Relaxed structures from a DFT study of these cases:
- the reaction Al(Me2amd)* + H(Me2amd)(g) → Al(Me2amd)2* + H* (on O) (Me2amd = N,N'-dimethylacetamidinate) at a top Al atom (originally bonded to 3 O) on bare amorphous Al2O3
- a top Al atom (originally bonded to 3 O) carrying 1 Me2amd (the surface has 1 H on its O atoms; Me2amd = N,N'-dimethylacetamidinate) on bare amorphous Al2O3
- a top Al atom (originally bonded to 3 O) carrying 2 Me2amd (the surface has 2 H on its O atoms; Me2amd = N,N'-dimethylacetamidinate) on bare amorphous Al2O3

They can include metastable forms and reference structures, such as a clean host or a free molecule. Learned potentials proposed many of the starting structures, and made any amorphous part.

A slab (Al36C8H26N4O57), relaxed in r2SCAN+rVV10 with the first 52 atoms held:
131
Lattice="10.3634 0 0 -0.0736 10.699 0 0 0 30" pbc="T T F"
H 0.559 4.656 6
H 9.607 0.713 6.199
H 5.632 10.403 6.731
O 0.467 5.129 6.829
O 9.748 10.666 6.761
H 9.216 6.821 7.071
O 5.081 10.394 7.52
H 5.85 3.325 7.611
H 1.074 0.032 7.696
O 8.667 6.339 7.703
O 9.895 2.857 7.856
O 7.309 9.059 7.923
O 7.394 1.112 8.008
O 5.21 2.731 8.013
O 2.407 3.369 8.13
Al 9.449 4.684 8.081
Al 1.776 5.05 8.104
O 2.843 6.349 8.106
Al 8.641 10.293 8.097
O 1.708 0.529 8.281
Al 1.059 2.227 8.485
Al 5.694 1.061 8.626
O 7.882 4.029 8.639
O 9.609 8.793 8.656
Al 8.473 2.212 8.85
Al 5.698 9.097 8.78
Al 8.071 7.672 8.858
O 3.776 9.044 9.201
Al 3.864 3.176 9.336
O 0.419 4.942 9.326
O 9.387 0.712 9.424
Al 3.141 7.388 9.432
O 4.031 1.361 9.509
O 6.329 7.542 9.528
Al 2.936 10.63 9.5
O 5.972 10.427 9.972
Al 6.879 4.149 10.114
O 0.801 2.328 10.245
O 5.134 4.168 10.174
Al 10.305 8.272 10.16
O 1.593 7.613 10.329
O 9.011 7.104 10.36
O 7.605 2.534 10.503
O 2.728 4.054 10.619
Al 0.226 0.58 10.739
O 4.096 6.629 10.674
Al 0.954 4.024 10.781
O 1.936 10.629 10.955
O 7.274 5.504 11.122
Al 5.875 6.843 11.183
O 9.971 9.604 11.252
Al 4.009 4.947 11.604
Al 5.936 10.131 11.68
Al 8.887 6.121 11.812
Al 8.167 1.882 12
O 10.072 4.698 11.962
Al 1.859 7.119 12.081
O 6.303 8.429 12.121
O 9.84 1.38 12.167
O 7.318 0.406 12.428
O 5.129 6.002 12.647
O 0.146 7.307 12.563
O 4.441 10.544 12.559
O 2.145 5.451 12.669
Al 2.57 10.368 12.688
O 4.539 3.522 12.753
Al 10.158 9.002 12.914
O 2.642 8.446 12.957
O 8.066 6.664 13.299
O 2.374 1.445 13.361
O 7.649 2.83 13.435
Al 0.528 1.306 13.643
Al 0.608 4.75 13.55
O 0.879 10.233 13.553
Al 7.145 8.226 13.701
Al 5.968 3.256 13.807
O 8.687 9.15 13.837
Al 3.511 2.64 13.921
O 0.351 3.043 14.048
Al 8.029 0.025 14.063
Al 4.983 0.03 14.317
Al 5.119 6.149 14.348
O 5.066 1.813 14.496
O 6.471 9.977 14.614
O 9.251 1.1 14.729
Al 8.996 2.905 14.826
O 6.157 4.725 14.807
O 8.99 4.694 14.778
Al 7.633 5.839 14.814
Al 2.834 8.356 14.762
O 6.373 7.229 14.956
O 3.617 9.866 15.028
O 3.189 3.823 15.137
O 3.601 6.704 15.053
O 0.945 5.486 15.163
Al 2.606 5.344 15.628
O 1.399 8.2 15.739
H 0.948 9.045 15.806
Al 9.972 5.206 16.273
O 8.484 6.282 16.425
H 1.59 2.896 16.522
N 7.757 2.741 16.57
H 5.677 2.987 16.564
N 9.915 3.268 16.779
H 6.217 1.357 16.917
H 8.35 7.113 16.882
C 6.439 2.415 17.086
C 0.811 2.689 17.258
H 4.676 5.142 17.261
H 0.726 1.602 17.357
C 8.762 2.824 17.382
N 2.657 5.595 17.499
C 4.042 5.693 17.959
N 0.392 5.765 17.98
H 4.404 6.727 17.981
H 6.353 2.62 18.156
H 1.137 3.109 18.216
C 1.67 5.938 18.316
H 8.818 5.536 18.72
C 8.717 2.454 18.837
H 4.182 5.239 18.943
H 8.321 1.446 18.967
C 9.76 5.992 19.023
H 9.559 7.058 19.194
H 9.704 2.513 19.287
H 8.052 3.132 19.376
H 2.963 7.037 19.629
C 2.01 6.519 19.664
H 10.045 5.546 19.979
H 1.249 7.225 19.986
H 2.081 5.736 20.424

A slab (Al36C8H26N4O57), relaxed in r2SCAN+rVV10 with the first 52 atoms held:
131
Lattice="10.3634 0 0 -0.0736 10.699 0 0 0 30" pbc="T T F"
H 0.559 4.656 6
H 9.607 0.713 6.199
H 5.632 10.403 6.731
O 0.467 5.129 6.829
O 9.748 10.666 6.761
H 9.216 6.821 7.071
O 5.081 10.394 7.52
H 5.85 3.325 7.611
H 1.074 0.032 7.696
O 8.667 6.339 7.703
O 9.895 2.857 7.856
O 7.309 9.059 7.923
O 7.394 1.112 8.008
O 5.21 2.731 8.013
O 2.407 3.369 8.13
Al 9.449 4.684 8.081
Al 1.776 5.05 8.104
O 2.843 6.349 8.106
Al 8.641 10.293 8.097
O 1.708 0.529 8.281
Al 1.059 2.227 8.485
Al 5.694 1.061 8.626
O 7.882 4.029 8.639
O 9.609 8.793 8.656
Al 8.473 2.212 8.85
Al 5.698 9.097 8.78
Al 8.071 7.672 8.858
O 3.776 9.044 9.201
Al 3.864 3.176 9.336
O 0.419 4.942 9.326
O 9.387 0.712 9.424
Al 3.141 7.388 9.432
O 4.031 1.361 9.509
O 6.329 7.542 9.528
Al 2.936 10.63 9.5
O 5.972 10.427 9.972
Al 6.879 4.149 10.114
O 0.801 2.328 10.245
O 5.134 4.168 10.174
Al 10.305 8.272 10.16
O 1.593 7.613 10.329
O 9.011 7.104 10.36
O 7.605 2.534 10.503
O 2.728 4.054 10.619
Al 0.226 0.58 10.739
O 4.096 6.629 10.674
Al 0.954 4.024 10.781
O 1.936 10.629 10.955
O 7.274 5.504 11.122
Al 5.875 6.843 11.183
O 9.971 9.604 11.252
Al 4.009 4.947 11.604
Al 5.935 10.13 11.681
Al 8.887 6.121 11.812
Al 8.167 1.881 11.999
O 10.073 4.698 11.963
Al 1.86 7.119 12.081
O 6.303 8.428 12.122
O 9.84 1.38 12.167
O 7.318 0.405 12.427
O 5.13 6.002 12.647
O 0.147 7.307 12.562
O 4.44 10.542 12.561
O 2.146 5.452 12.669
Al 2.569 10.369 12.686
O 4.539 3.522 12.752
Al 10.159 9.001 12.914
O 2.643 8.448 12.958
O 8.067 6.663 13.3
O 2.373 1.445 13.361
O 7.648 2.829 13.434
Al 0.528 1.307 13.642
Al 0.609 4.75 13.551
O 0.879 10.234 13.553
Al 7.146 8.225 13.702
Al 5.967 3.256 13.806
O 8.687 9.149 13.836
Al 3.511 2.639 13.92
O 0.35 3.042 14.048
Al 8.03 0.024 14.062
Al 4.983 0.028 14.319
Al 5.119 6.149 14.348
O 5.066 1.812 14.495
O 6.472 9.976 14.615
O 9.25 1.098 14.727
Al 8.991 2.904 14.823
O 6.157 4.724 14.808
O 8.989 4.691 14.779
Al 7.634 5.838 14.817
Al 2.834 8.357 14.763
O 6.374 7.228 14.958
O 3.62 9.865 15.036
O 3.189 3.824 15.136
O 3.602 6.705 15.052
O 0.945 5.484 15.164
Al 2.607 5.345 15.629
O 1.395 8.201 15.733
H 0.943 9.046 15.798
Al 9.973 5.197 16.274
O 8.488 6.277 16.429
H 1.598 2.909 16.521
N 7.763 2.734 16.565
H 5.682 2.967 16.563
N 9.92 3.261 16.782
H 6.232 1.337 16.901
H 8.362 7.108 16.888
C 6.448 2.395 17.079
H 0.744 1.594 17.329
C 0.82 2.683 17.251
H 4.685 5.167 17.256
C 8.771 2.803 17.377
N 2.66 5.595 17.5
N 0.394 5.744 17.982
C 4.044 5.702 17.961
H 4.394 6.739 17.998
H 6.36 2.589 18.15
H 1.143 3.088 18.217
C 1.671 5.916 18.322
H 8.822 5.478 18.714
C 8.729 2.397 18.822
H 8.357 1.376 18.924
H 4.189 5.235 18.938
C 9.761 5.929 19.033
H 9.553 6.986 19.242
H 9.712 2.466 19.278
H 8.045 3.044 19.375
C 2.008 6.469 19.683
H 2.948 7.012 19.653
H 10.049 5.45 19.973
H 1.233 7.146 20.033
H 2.108 5.667 20.419

A slab (Al36C8H26N4O57), relaxed in r2SCAN+rVV10 with the first 52 atoms held:
131
Lattice="10.3634 0 0 -0.0736 10.699 0 0 0 30" pbc="T T F"
H 0.559 4.656 6
H 9.607 0.713 6.199
H 5.632 10.403 6.731
O 0.467 5.129 6.829
O 9.748 10.666 6.761
H 9.216 6.821 7.071
O 5.081 10.394 7.52
H 5.85 3.325 7.611
H 1.074 0.032 7.696
O 8.667 6.339 7.703
O 9.895 2.857 7.856
O 7.309 9.059 7.923
O 7.394 1.112 8.008
O 5.21 2.731 8.013
O 2.407 3.369 8.13
Al 9.449 4.684 8.081
Al 1.776 5.05 8.104
O 2.843 6.349 8.106
Al 8.641 10.293 8.097
O 1.708 0.529 8.281
Al 1.059 2.227 8.485
Al 5.694 1.061 8.626
O 7.882 4.029 8.639
O 9.609 8.793 8.656
Al 8.473 2.212 8.85
Al 5.698 9.097 8.78
Al 8.071 7.672 8.858
O 3.776 9.044 9.201
Al 3.864 3.176 9.336
O 0.419 4.942 9.326
O 9.387 0.712 9.424
Al 3.141 7.388 9.432
O 4.031 1.361 9.509
O 6.329 7.542 9.528
Al 2.936 10.63 9.5
O 5.972 10.427 9.972
Al 6.879 4.149 10.114
O 0.801 2.328 10.245
O 5.134 4.168 10.174
Al 10.305 8.272 10.16
O 1.593 7.613 10.329
O 9.011 7.104 10.36
O 7.605 2.534 10.503
O 2.728 4.054 10.619
Al 0.226 0.58 10.739
O 4.096 6.629 10.674
Al 0.954 4.024 10.781
O 1.936 10.629 10.955
O 7.274 5.504 11.122
Al 5.875 6.843 11.183
O 9.971 9.604 11.252
Al 4.009 4.947 11.604
Al 5.933 10.129 11.684
Al 8.884 6.12 11.814
Al 8.164 1.878 11.999
O 10.081 4.705 11.967
Al 1.868 7.13 12.083
O 6.305 8.424 12.122
O 9.839 1.393 12.16
O 7.318 0.401 12.426
O 5.133 6.001 12.645
O 0.159 7.315 12.582
O 4.439 10.544 12.569
O 2.152 5.459 12.678
Al 2.565 10.379 12.68
O 4.538 3.525 12.755
Al 10.166 9.014 12.919
O 2.652 8.456 12.958
O 2.373 1.458 13.349
O 8.076 6.649 13.312
O 7.64 2.828 13.431
Al 0.63 4.746 13.545
O 0.886 10.253 13.516
Al 0.528 1.31 13.639
Al 7.148 8.219 13.702
Al 5.963 3.256 13.812
O 8.685 9.142 13.827
Al 3.507 2.641 13.919
Al 8.03 0.014 14.061
O 0.344 3.051 14.054
Al 4.977 0.024 14.331
Al 5.118 6.151 14.347
O 5.057 1.814 14.501
O 6.47 9.972 14.611
O 9.249 1.094 14.71
Al 8.978 2.883 14.821
O 6.146 4.723 14.816
O 8.957 4.663 14.822
Al 7.628 5.835 14.833
Al 2.818 8.373 14.768
O 3.603 6.703 15.047
O 6.377 7.224 14.96
O 3.144 3.829 15.119
O 3.625 9.859 15.063
O 0.912 5.513 15.176
H 0.808 7.483 15.481
Al 2.598 5.356 15.626
O 1.362 8.234 15.698
Al 9.948 5.131 16.298
O 8.514 6.291 16.429
H 1.602 2.878 16.53
N 7.76 2.69 16.572
H 5.68 2.926 16.575
N 9.921 3.211 16.793
H 6.226 1.296 16.916
H 8.402 7.12 16.896
C 6.446 2.353 17.091
H 4.674 5.148 17.245
H 0.755 1.542 17.312
C 0.825 2.632 17.255
C 8.772 2.74 17.381
N 2.651 5.578 17.499
N 0.386 5.701 17.991
C 4.037 5.677 17.957
H 4.39 6.713 18.003
H 6.363 2.55 18.162
H 1.142 3.024 18.228
C 1.662 5.877 18.331
H 8.811 5.433 18.721
C 8.734 2.305 18.817
H 8.332 1.294 18.902
H 4.184 5.199 18.929
C 9.752 5.875 19.045
H 9.723 2.336 19.264
H 9.549 6.931 19.267
H 8.076 2.961 19.392
C 1.999 6.412 19.698
H 2.943 6.949 19.679
H 10.039 5.382 19.977
H 1.227 7.09 20.052
H 2.088 5.6 20.426

A slab (Al36C8H26N4O57), relaxed in r2SCAN+rVV10 with the first 52 atoms held:
131
Lattice="10.3634 0 0 -0.0736 10.699 0 0 0 30" pbc="T T F"
H 0.559 4.656 6
H 9.607 0.713 6.199
H 5.632 10.403 6.731
O 0.467 5.129 6.829
O 9.748 10.666 6.761
H 9.216 6.821 7.071
O 5.081 10.394 7.52
H 5.85 3.325 7.611
H 1.074 0.032 7.696
O 8.667 6.339 7.703
O 9.895 2.857 7.856
O 7.309 9.059 7.923
O 7.394 1.112 8.008
O 5.21 2.731 8.013
O 2.407 3.369 8.13
Al 9.449 4.684 8.081
Al 1.776 5.05 8.104
O 2.843 6.349 8.106
Al 8.641 10.293 8.097
O 1.708 0.529 8.281
Al 1.059 2.227 8.485
Al 5.694 1.061 8.626
O 7.882 4.029 8.639
O 9.609 8.793 8.656
Al 8.473 2.212 8.85
Al 5.698 9.097 8.78
Al 8.071 7.672 8.858
O 3.776 9.044 9.201
Al 3.864 3.176 9.336
O 0.419 4.942 9.326
O 9.387 0.712 9.424
Al 3.141 7.388 9.432
O 4.031 1.361 9.509
O 6.329 7.542 9.528
Al 2.936 10.63 9.5
O 5.972 10.427 9.972
Al 6.879 4.149 10.114
O 0.801 2.328 10.245
O 5.134 4.168 10.174
Al 10.305 8.272 10.16
O 1.593 7.613 10.329
O 9.011 7.104 10.36
O 7.605 2.534 10.503
O 2.728 4.054 10.619
Al 0.226 0.58 10.739
O 4.096 6.629 10.674
Al 0.954 4.024 10.781
O 1.936 10.629 10.955
O 7.274 5.504 11.122
Al 5.875 6.843 11.183
O 9.971 9.604 11.252
Al 4.009 4.947 11.604
Al 5.907 10.136 11.7
Al 8.974 6.056 11.818
Al 8.115 1.857 12.031
O 10.205 4.678 12.039
Al 1.851 7.172 12.072
O 6.322 8.412 12.119
O 9.802 1.371 12.156
O 7.303 0.349 12.449
O 0.138 7.367 12.549
O 2.241 5.547 12.621
O 5.177 5.992 12.629
O 4.441 10.61 12.622
Al 2.547 10.419 12.704
O 4.499 3.541 12.758
O 2.661 8.497 12.943
Al 10.105 9.04 12.901
O 2.273 1.504 13.325
O 8.158 6.456 13.364
O 7.533 2.746 13.503
Al 0.933 4.558 13.62
Al 7.266 7.989 13.556
O 0.853 10.216 13.576
Al 0.434 1.283 13.663
O 8.598 9.106 13.832
Al 3.353 2.763 13.881
Al 5.877 3.266 13.876
O 0.18 3 14.112
Al 7.849 10.688 14.129
Al 5.1 6.171 14.316
Al 4.894 0.188 14.417
O 4.814 1.98 14.646
O 9.23 0.988 14.72
O 2.594 4.116 14.712
Al 2.897 8.418 14.716
O 5.999 4.735 14.882
Al 7.555 5.786 14.944
O 6.388 7.248 14.882
O 6.376 10.324 14.895
Al 8.902 2.756 14.951
O 3.658 6.785 15.027
O 3.49 9.984 15.034
O 0.591 5.543 15.084
O 8.603 4.449 15.219
Al 2.284 5.765 15.542
H 0.689 7.929 15.63
O 1.624 7.77 15.764
Al 9.822 5.071 16.353
O 8.492 6.408 16.444
H 1.638 2.913 16.572
N 7.854 2.344 16.741
H 8.473 7.306 16.776
H 6.358 0.905 16.9
H 5.784 2.561 16.858
N 9.958 3.11 16.897
H 4.413 4.697 16.874
H 0.897 1.496 17.329
C 6.57 1.917 17.255
C 0.9 2.591 17.307
N 2.529 5.432 17.382
C 8.863 2.551 17.523
C 3.904 5.104 17.75
N 0.321 5.651 18.019
H 4.474 5.982 18.077
H 6.521 1.936 18.346
H 1.228 2.955 18.289
C 1.615 5.605 18.327
H 3.947 4.339 18.529
H 8.727 5.673 18.743
C 8.881 2.218 18.991
C 9.737 5.842 19.113
H 8.579 1.184 19.166
H 9.87 2.373 19.412
H 8.177 2.858 19.529
H 9.763 6.863 19.514
C 2.042 5.742 19.763
H 3.098 5.977 19.844
H 9.907 5.149 19.943
H 1.853 4.817 20.315
H 1.473 6.53 20.254
